Relaxed structures: amorphous Si30S38Se32

A learned potential made each cell by melting and quenching, and DFT then relaxed it at 0 K.

A cell of the glass, with its volume free (38 S, 32 Se and 30 Si atoms), relaxed in r2SCAN+rVV10:
100
Lattice="14.3502 0 0 0 14.3502 0 0 0 14.3502" pbc="T T T"
S 2.58 8.085 0.169
S 0.114 10.175 0.317
S 2.603 12.705 0.359
Si 11.544 4.2 0.463
Se 13.831 4.401 0.522
Se 3.626 1.878 0.632
Si 4.237 14.044 0.628
Se 10.711 6.317 0.739
S 5.126 10.205 0.875
Se 5.867 2.408 1.188
Se 8.461 13.973 1.276
Si 1.429 9.135 1.628
Si 12.044 1.153 1.847
Si 3.808 11.633 1.776
S 11.025 3.008 2.176
S 7.46 8.106 2.171
S 14.076 1.517 2.414
S 4.332 6.971 2.537
Si 5.457 8.814 2.473
S 4.934 13.292 2.522
Se 0.385 13.805 2.939
Se 0.54 7.618 3.038
S 11.16 14.035 3.135
Se 2.418 10.529 3.199
Se 9.189 11.001 3.41
Si 2.598 6.926 3.803
S 9.385 5.373 3.92
Si 7.795 9.255 3.944
Se 13.008 10.992 3.937
S 11.352 8.142 3.969
S 2.225 4.862 4.151
Si 12.882 13.276 4.153
Se 5.676 9.925 4.433
Si 10.967 10.178 4.565
S 9.094 1.963 4.79
S 5.635 1.599 5.098
Si 9.965 7.019 5.128
Si 9.387 3.945 5.506
S 8.283 8.17 5.707
Se 3.061 7.64 5.928
Si 7.433 2.138 6.107
Si 2.412 5.484 6.193
Se 12.539 14.089 6.268
Se 5.078 12.49 6.404
S 0.673 2.066 6.529
Se 11.394 4.119 6.534
S 1.519 12.874 6.531
Si 5.487 0.34 6.805
S 7.673 4.142 6.77
Se 10.82 10.661 6.794
Se 8.656 11.663 6.928
Si 0.233 0.097 7.22
S 3.654 4.079 7.202
Se 10.758 6.31 7.168
S 0.654 5.256 7.39
S 7.342 0.77 7.745
Si 3.303 13.138 7.675
Si 1.706 3.44 7.824
S 3.843 0.805 8.067
S 1.009 9.616 8.871
Se 4.436 8.971 9.029
Si 8.52 10.975 9.104
S 8.109 8.87 9.195
Se 14.162 14.162 9.456
S 3.197 12.404 9.652
S 1.956 2.854 9.829
Se 12.656 3.148 9.847
Se 11.989 8.513 9.757
Si 2.773 10.318 9.873
S 10.343 11.787 9.897
S 6.768 11.69 10.1
Si 6.343 9.589 10.192
Si 0.131 1.893 10.3
S 6.477 5.717 10.256
Si 13.964 9.355 10.477
Se 13.482 5.028 11.02
Se 4.896 4.49 11.144
Si 11.35 10.307 11.065
Se 2.962 5.941 11.292
S 13.304 11.141 11.431
S 9.449 6.89 11.606
Si 7.323 6.783 11.93
S 0.333 7.912 11.895
Se 2.655 10.708 12.113
Se 6.276 8.773 12.331
S 8.961 14.15 12.278
Se 0.349 1.728 12.557
Si 0.265 4.013 12.749
Se 10.405 3.581 12.941
Se 10.218 9.865 13.019
S 2.14 5.041 13.122
Si 1.365 9.195 13.215
Se 5.561 13.482 13.195
Si 9.452 5.63 13.335
Si 7.441 0.287 13.705
S 7.037 2.386 13.673
S 7.335 5.69 13.75
Si 10.066 13.653 14.039
Se 11.282 11.722 14.059
S 11.866 0.502 14.171

A cell of the glass, with its volume free (38 S, 32 Se and 30 Si atoms), relaxed in r2SCAN+rVV10:
100
Lattice="14.3061 0 0 0 14.3061 0 0 0 14.3061" pbc="T T T"
Si 13.687 4.856 0.065
Se 2.396 11.308 0.114
Si 11.297 11.219 0.15
Se 1.47 3.967 0.255
Se 5.159 8.726 0.424
Si 0.244 10.533 0.518
Si 3.741 6.936 0.616
S 10.965 9.154 0.659
S 13.164 12.126 0.735
S 4.935 5.179 0.852
Se 9.62 12.531 0.952
Se 8.457 6.076 1.454
Si 0.57 7.469 1.554
S 5.02 13.227 1.917
Se 3.618 2.118 1.989
Se 13.312 5.893 2.09
Si 3.229 12.101 2.051
S 9.859 2.583 2.327
S 2.488 6.969 2.35
S 14.295 9.39 2.305
Si 6.394 5.676 2.35
S 7.283 10.302 2.497
Si 5.61 9.034 2.584
Si 8.949 4.394 2.94
Si 3.812 0.222 3.157
Si 10.038 12.603 3.234
S 2.007 13.348 3.223
S 11.453 14.123 3.298
Se 1.928 2.667 3.549
Se 3.743 10.248 3.538
Se 6.813 3.869 3.63
Se 5.695 7.226 3.92
Se 10.722 10.546 4.027
S 8.15 13.189 4.144
Si 10.869 2.891 4.227
Se 13.081 2.432 4.284
Si 7.171 11.318 4.369
S 10.342 4.954 4.45
S 4.532 0.721 5.128
Se 4.97 11.49 5.114
S 13.468 13.009 5.272
Si 12.213 0.519 5.376
Si 3.239 2.41 5.405
Se 10.112 1.593 5.93
S 4.199 4.229 5.984
S 7.693 10.233 6.113
Si 9.808 10.446 6.112
S 0.792 5.569 6.375
S 8.858 7.17 6.445
Se 2.207 12.105 6.7
Se 10.636 8.424 6.908
S 1.859 2.273 7.038
Si 2.383 4.342 7.127
Si 14.297 12.521 7.148
S 2.302 8.581 7.28
Se 10.451 12.284 7.312
Se 12.515 0.991 7.696
Se 13.35 10.483 7.715
S 6.953 13.718 7.782
Si 1.422 6.779 8.013
S 5.845 6.504 8.258
Si 7.954 6.879 8.339
Si 0.846 9.442 8.593
S 14.208 14.07 8.57
S 4.941 10.86 8.664
Si 8.791 13.066 8.695
Si 3.036 11.82 8.801
S 2.677 5.349 8.984
S 8.512 5.028 9.266
Si 6.16 12.481 9.347
S 0.027 7.622 9.393
S 8.262 8.603 9.541
Se 10.023 0.433 9.605
Se 3.336 13.955 9.577
Si 6.478 5.26 9.892
Se 5.25 3.344 10.059
S 1.742 10.694 10.082
S 7.975 11.784 10.19
Se 8.133 1.504 10.662
Se 11.075 3.632 10.763
S 5.108 13.519 10.869
Se 0.299 3.347 11.046
Si 8.208 7.783 11.509
Se 6.513 6.299 11.942
S 10.228 7.253 12.042
Si 12.648 2.697 12.07
Se 12.862 0.421 12.205
Se 9.355 2.728 12.188
Se 11.038 11.067 12.196
S 4.802 3.425 12.294
Se 3.496 1.677 12.533
Si 1.36 2.467 12.834
S 13.49 6.273 12.776
Se 2.785 7.063 12.845
S 7.957 9.381 12.894
Si 10.084 9.143 13.02
S 14.274 9.524 12.967
S 0.377 0.663 13.5
Si 0.665 7.586 13.534
S 12.264 3.322 14.113

A cell of the glass, with its volume free (38 S, 32 Se and 30 Si atoms), relaxed in r2SCAN+rVV10:
100
Lattice="14.6101 0 0 0 14.6101 0 0 0 14.6101" pbc="T T T"
Si 13.497 3.114 0.41
S 11.564 4.035 0.405
S 4.726 13.32 0.363
Se 12.628 12.357 0.666
Si 6.817 9.848 0.806
S 7.733 11.779 0.969
Si 2.786 13.984 0.999
S 12.468 7.511 1.248
Se 13.358 1.018 1.316
Se 7.385 4.542 1.444
Se 0.033 4.64 1.628
S 8.208 8.401 1.559
Se 4.699 9.748 1.607
S 2.677 1.403 1.694
Si 12.511 5.436 1.712
Se 11.151 11.052 1.989
Si 4.492 11.991 2.027
Se 6.307 1.005 2.24
S 2.455 12.45 2.478
Si 4.27 1.504 3.137
Si 6.676 3.061 3.083
Si 7.693 12.12 3.06
S 14.507 9.762 3.289
S 8.969 13.815 3.269
S 11.384 5.356 3.557
Si 12.531 10.502 3.704
S 4.678 3.503 3.769
S 5.701 12.407 3.753
S 0.006 6.456 4.374
S 8.29 3.479 4.451
S 11.672 8.71 4.509
Se 8.698 10.583 4.463
S 13.487 3.105 4.6
S 3.95 0.14 4.746
Si 13.767 8.379 4.744
Si 12.99 5.158 4.937
Se 12.76 12.146 5.275
Si 8.797 13.98 5.371
S 2.141 3.016 5.877
Se 0.494 0.12 6.024
Se 10.461 0.816 5.961
S 7.128 0.493 6.132
Si 8.54 2.076 6.088
S 1.655 11.7 6.109
Si 2.619 0.986 6.155
Si 0.116 2.346 6.158
S 8.501 12.004 6.182
Si 14.25 11.063 6.674
S 14.227 8.936 6.75
Se 12.24 5.843 7.001
Se 5.125 10.798 7.116
S 1.313 5.555 7.333
Se 5.951 7.117 7.637
Si 2.879 10.806 7.598
Se 8.611 3.593 7.784
S 4.86 3.823 7.757
S 2.622 8.69 7.756
S 3.735 0.518 7.967
Se 13.672 2.671 8.126
Si 14.031 4.929 8.116
Si 4.676 8.881 8.297
Se 11.539 10.736 8.739
Se 13.666 11.703 8.816
Si 3.996 2.346 9.034
Si 5.155 5.484 9.059
Si 1.837 4.95 9.323
Se 2.525 11.871 9.611
Se 8.802 2.155 9.669
S 2.092 2.887 9.788
Se 12.252 8.675 9.779
Se 10.203 7.539 10.041
S 14.512 5.367 10.158
S 3.424 6.08 10.169
S 4.874 9.165 10.414
Se 6.833 5.229 10.583
S 1.273 8.635 10.684
S 5.191 1.818 10.751
Si 6.994 2.97 10.843
Si 2.926 9.972 10.826
Si 10.59 7.426 12.288
Se 12.608 6.405 12.441
S 12.912 14.157 12.524
S 9.882 12.522 12.672
Si 1.211 8.981 12.784
S 2.872 10.328 12.935
Se 8.644 14.487 12.937
Se 7.77 2.682 13.011
Se 14.571 2.674 13.066
Se 8.926 6.22 13.297
S 10.397 9.271 13.335
S 6.882 9.354 13.356
Se 13.841 9.837 13.491
Si 11.324 13.529 13.829
Se 1.436 13.759 13.784
Si 14.237 0.559 13.872
Se 1.224 7.048 14.023
Si 13.618 7.648 14.061
Si 8.619 8.322 14.06
Se 6.065 3.853 14.269
S 10.079 0.49 14.573

A cell of the glass, with its volume free (38 S, 32 Se and 30 Si atoms), relaxed in r2SCAN+rVV10:
100
Lattice="14.3307 0 0 0 14.3307 0 0 0 14.3307" pbc="T T T"
S 8.045 10.791 0.006
Se 1.151 10.211 0.094
Si 1.382 1.564 0.208
Si 13.112 0.602 0.332
Si 3.96 2.633 0.343
Si 6.809 3.093 0.362
Si 7.331 6.494 0.749
Si 3.65 7.672 0.783
S 8.201 4.558 1.063
Se 13.247 7.423 1.077
S 2.14 3.275 1.256
S 0.557 14.224 1.272
Se 11.435 1.511 1.558
Se 5.251 6.334 1.752
S 8.77 7.735 1.769
Se 5.49 2.145 1.961
Si 8.158 11.194 2.096
Se 7.659 13.415 2.388
Se 2.557 8.544 2.59
S 10.123 10.666 2.708
S 3.978 12.743 2.849
S 6.563 10.334 3.222
Si 12.33 2.268 3.535
Si 5.979 12.388 3.508
Se 11.977 4.514 3.607
Se 14.062 11.133 3.716
S 0.052 1.82 3.831
Se 2.486 6.682 4.053
S 0.279 6.992 4.336
S 11.793 8.417 4.586
Se 10.911 0.918 4.734
Si 10.188 9.82 4.7
Si 13.71 5.149 4.947
Si 3.617 12.367 4.938
Se 1.011 3.529 4.954
Si 12.825 10.127 5.348
S 3.139 10.329 5.335
Se 8.242 8.904 5.474
Si 1.201 11.171 5.457
Se 5.69 12.893 5.731
S 1.823 13.25 5.656
S 11.115 11.232 6.014
Se 9.123 7.078 6.697
Si 11.121 1.718 6.827
S 12.968 5.809 6.859
Se 0.072 9.88 6.962
S 10.177 3.602 7.166
S 5.412 8.566 7.227
S 13.11 2.219 7.402
Se 1.745 4.911 7.448
S 3.8 1.894 7.465
S 5.328 5.108 7.457
Si 12.15 4.087 7.811
Se 10.065 0.011 7.969
Si 3.684 3.913 8.119
Se 13.58 13.166 8.095
Si 4.621 6.922 8.326
Se 2.362 6.853 8.684
Si 9.345 7.65 8.898
S 2.459 12.23 8.981
Se 6.687 0.37 9.098
Si 6.104 9.129 9.169
Si 11.757 13.741 9.324
Se 7.519 2.503 9.41
Se 8.321 9.582 9.5
Si 3.431 1.612 9.573
S 11.338 7.868 9.696
S 5.491 11.101 9.712
Si 0.798 13.319 9.797
Se 8.798 5.672 9.904
Se 12.47 4.381 10.051
Se 1.289 1.204 10.17
S 3.623 3.65 10.22
S 5.435 7.418 10.245
Si 3.517 11.223 10.546
Se 4.927 0.257 10.633
Si 10.954 5.968 10.614
S 11.152 12.154 10.631
S 9.313 2.026 10.668
S 12.383 0.819 10.81
S 2.595 9.399 11.13
S 0.188 12.475 11.672
Si 12.542 13.273 11.818
S 13.782 8.051 12.119
S 9.195 2.848 12.486
Se 3.729 12.226 12.579
Se 11.078 5.705 12.9
Se 7.539 7.414 13.01
Si 2.999 10.153 13.105
Se 5.241 3.886 13.241
S 13.996 2.064 13.379
Si 12.13 7.637 13.419
S 10.787 9.317 13.405
S 3.166 1.009 13.54
S 2.256 6.72 13.754
S 11.936 13.326 13.842
Se 8.095 1.418 13.855
Si 0.559 8.04 13.957
S 4.642 9.269 14.129
Si 8.884 8.804 14.245

A cell of the glass, with its volume free (38 S, 32 Se and 30 Si atoms), relaxed in r2SCAN+rVV10:
100
Lattice="14.5228 0 0 0 14.5228 0 0 0 14.5228" pbc="T T T"
S 12.7 1.647 0.011
Si 10.857 0.665 0.503
Se 4.239 7.754 0.624
Se 14.473 13.183 0.717
S 9.378 2.17 0.946
Se 11.701 10.687 0.859
Si 2.447 6.508 1.264
S 14.141 4.433 1.364
S 5.188 1.348 1.47
S 3.101 4.492 1.682
S 0.997 10.003 1.677
Si 13.543 2.44 1.798
Si 12.552 12.574 1.805
Se 1.068 1.493 2.214
Se 10.921 14.019 2.409
Si 1.289 3.738 2.515
Si 0.617 11.924 2.512
S 1.404 6.907 3.083
Si 6.182 1.021 3.319
S 7.424 13.818 3.417
Si 1.487 8.973 3.459
Se 2.395 12.901 3.53
S 12.36 2.528 3.582
S 13.345 12 3.674
Se 3.64 9.273 4.13
S 7.543 2.375 4.305
S 4.426 0.937 4.576
S 1.016 4.079 4.621
S 14.48 9.373 4.895
Si 3.296 11.352 4.968
Se 9.666 11.439 5.023
Si 8.084 0.464 5.101
Si 13.906 2.761 5.065
S 5.273 12.033 5.369
S 10.136 0.417 5.603
Se 0.004 0.727 5.926
Si 5.07 14.047 6.042
Se 8.281 8.322 6.29
Se 10.189 9.562 6.435
Si 10.342 12.995 6.522
S 5.402 6.349 6.618
S 12.988 3.588 6.809
Si 0.982 9.215 6.768
S 6.989 14.46 6.879
S 1.28 7.082 6.97
Se 2.303 11.044 6.995
S 12.392 12.644 7.036
Se 3.336 14.395 7.487
Se 6.763 9.558 7.713
Si 13.682 1.783 7.764
S 6.883 3.387 7.812
Si 5.644 5.054 8.315
Si 5.634 7.691 8.277
Se 12.489 6.693 8.632
Se 9.437 12.993 8.627
Si 0.165 7.361 8.755
Se 14.466 9.632 8.754
Si 11.665 13.353 8.917
Se 11.893 1.116 9.043
Se 0.988 1.972 9.101
S 3.708 4.543 9.077
S 3.76 8.245 9.122
Si 3.797 13.514 9.541
S 9.686 4.512 9.577
S 6.629 6.377 9.639
Se 4.813 11.476 9.583
Se 7.951 3.017 9.689
Si 3.222 6.393 10.072
S 1.086 6.353 10.403
Se 9.363 10.03 10.429
Se 9.504 7.595 10.474
Si 11.75 7.239 10.738
Se 12.679 12.316 10.673
S 1.999 13.279 10.67
S 4.774 0.453 10.758
S 0.088 2.269 11.176
S 7.692 12.758 11.47
Si 10.204 4.35 11.647
Si 11.289 10.739 11.625
Si 4.432 10.817 11.766
S 10.261 2.252 12.044
Se 12.187 5.377 12.032
S 4.12 6.227 12.004
Se 12.66 8.924 12.004
S 6.088 9.506 12.147
Se 2.479 9.604 12.116
Si 3.364 14.113 12.109
Si 7.742 10.897 12.157
Se 1.817 2.712 12.373
S 6.811 2.221 13.108
S 8.741 4.92 13.102
Si 3.057 7.667 13.169
Se 10.368 13.84 13.246
Se 4.273 12.437 13.386
S 2.429 0.853 13.518
Si 8.817 2.823 13.523
Si 10.453 11.573 13.708
Se 1.101 6.787 13.961
S 8.633 10.505 14.047
Se 6.402 0.463 14.352

A cell of the glass, with its volume free (38 S, 32 Se and 30 Si atoms), relaxed in r2SCAN+rVV10:
100
Lattice="14.5608 0 0 0 14.5608 0 0 0 14.5608" pbc="T T T"
Si 9.488 8.779 0.207
S 2.583 9.092 0.459
Se 14.163 13.792 0.523
S 2.497 11.093 0.563
S 13.64 6.001 0.742
Se 1.298 3.21 0.964
Si 12.996 11.864 1.054
Si 13.714 3.897 1.181
Se 4.685 8.66 1.184
Se 10.092 5.306 1.258
S 5.942 12.115 1.311
S 5.427 3.452 1.467
Se 10.913 12.489 1.827
S 13.9 10.287 2.193
S 9.376 8.838 2.341
Si 4.869 10.61 2.417
Se 6.97 6.403 2.65
S 8.147 14.262 2.738
Si 9.215 6.767 2.8
Se 2.742 11.377 2.774
Si 6.713 4.163 3.004
Si 6.232 13.366 3.02
S 8.603 3.195 3.314
Se 4.578 0.342 3.389
Se 12.96 3.742 3.353
Si 11.71 12.901 3.915
S 13.82 13.256 3.905
S 5.927 9.968 4.159
Si 13.707 11.144 4.171
Se 14.142 1.934 4.34
Se 14.092 7.18 4.322
S 5.779 3.668 4.848
Se 10.248 6.545 4.83
Si 8.776 14.154 4.771
S 10.853 0.029 4.884
Si 6.328 11.948 4.868
S 11.73 11.038 4.971
Si 7.745 2.929 5.248
S 2 4.457 5.372
S 0.688 10.469 5.463
S 1.942 14.111 5.533
Si 4.062 14.328 5.532
Se 8.433 12.095 5.727
Si 0.566 5.92 5.934
S 6.661 6.835 5.894
S 7.774 0.946 6.062
Si 0.429 3.163 6.09
Si 14.478 8.576 6.077
S 4.759 12.432 6.226
Si 8.603 6.065 6.347
S 4.519 1.414 6.824
S 8.671 3.972 6.856
S 13.674 4.653 6.863
S 1.415 7.481 7.13
Se 12.557 8.719 7.277
Si 1.458 14.414 7.597
Si 6.774 7.484 7.905
Se 0.773 1.985 8.025
S 6.161 9.537 7.991
Se 14.146 13.226 8.062
Se 9.009 7.147 8.316
Si 4.623 0.499 8.753
Se 0.545 11.167 8.928
Se 6.55 13.757 8.862
S 2.951 13.724 9.01
Se 5.308 6.234 9.066
Se 13.336 9.815 9.301
S 10.009 14.214 9.761
Se 4.361 2.451 9.908
Si 6.083 9.59 10.112
Si 8.003 14.547 10.47
S 8.119 9.929 10.757
Se 11.505 2.578 10.9
S 7.614 2.002 11.006
Se 5.269 7.631 11.018
Se 4.876 11.291 10.97
S 13.206 13.897 11.3
Si 11.305 0.358 11.374
Si 3.701 2.04 12.041
S 14.52 4.325 12.165
Se 1.669 1.067 12.363
Se 7.613 13.455 12.428
S 11.355 5.446 12.586
Si 12.531 3.663 12.653
S 3.305 4.025 12.741
Si 7.019 1.046 12.816
Si 7.625 9.654 12.798
Se 5.341 10.118 13.011
Si 1.398 3.173 13.225
S 4.941 0.874 13.309
Si 12.773 13.37 13.312
Se 10.727 14.383 13.497
Se 7.947 7.545 13.628
S 12.638 11.255 13.595
S 9.008 10.722 14.031
S 11.522 8.379 14.228
Se 6.845 3.921 14.393
Se 8.231 2.032 14.474
S 12.406 2.676 14.535
Si 11.679 6.293 14.521
